Relaxed crystal structures

Rb2Hg3Se4 (C222), relaxed in r2SCAN+rVV10:
{"group": "C222", "cell": {"a": 14.077, "b": 6.205, "c": 6.197}, "sites": [["Rb", "4k", 0.25, 0.25, 0.7537], ["Hg", "2a", 0, 0, 0], ["Hg", "2b", 0, 0.5, 0], ["Hg", "2d", 0, 0, 0.5], ["Se", "8l", 0.1159, 0.2496, 0.2502]]}

RbHgAuSe2 (Cmme), relaxed in r2SCAN+rVV10:
{"group": "Cmme", "cell": {"a": 6.626, "b": 13.854, "c": 6.339}, "sites": [["Rb", "4g", 0, 0.25, 0.7356], ["Hg", "4a", 0.25, 0, 0], ["Au", "4d", 0, 0, 0.5], ["Se", "8m", 0, 0.1196, 0.2214]]}

RbAu (P63/mmc), relaxed in r2SCAN+rVV10:
{"group": "P6_3/mmc", "cell": {"a": 5.577, "c": 5.323}, "sites": [["Au", "2a", 0, 0, 0], ["Rb", "2c", "1/3", "2/3", 0.25]]}

Rb2Hg3Se4 (Cm), relaxed in r2SCAN+rVV10:
{"group": "Cm", "cell": {"a": 14.982, "b": 4.226, "c": 8.873, "beta": 107.23}, "sites": [["Rb", "2a", 0.25, 0, 0.375], ["Rb", "2a", 0.2559, 0, 0.884], ["Hg", "2a", 0.0062, 0, 0.0065], ["Hg", "2a", 0.5029, 0, 0.322], ["Hg", "2a", 0.503, 0, 0.6889], ["Se", "2a", 0.6196, 0, 0.0629], ["Se", "2a", 0.641, 0, 0.5742], ["Se", "2a", 0.8952, 0, 0.2013], ["Se", "2a", 0.8955, 0, 0.701]]}

Rb2Hg3Se4 (P-1), relaxed in r2SCAN+rVV10:
{"group": "P-1", "cell": {"a": 4.325, "b": 7.652, "c": 8.879, "alpha": 107.09, "beta": 99.86, "gamma": 97.41}, "sites": [["Rb", "2i", 0.0688, 0.5343, 0.2586], ["Hg", "1a", 0, 0, 0], ["Hg", "2i", 0.3226, 1.003, 0.6712], ["Se", "2i", 0.2776, 0.2063, 0.4414], ["Se", "2i", 0.3894, 0.2437, 0.9623]]}
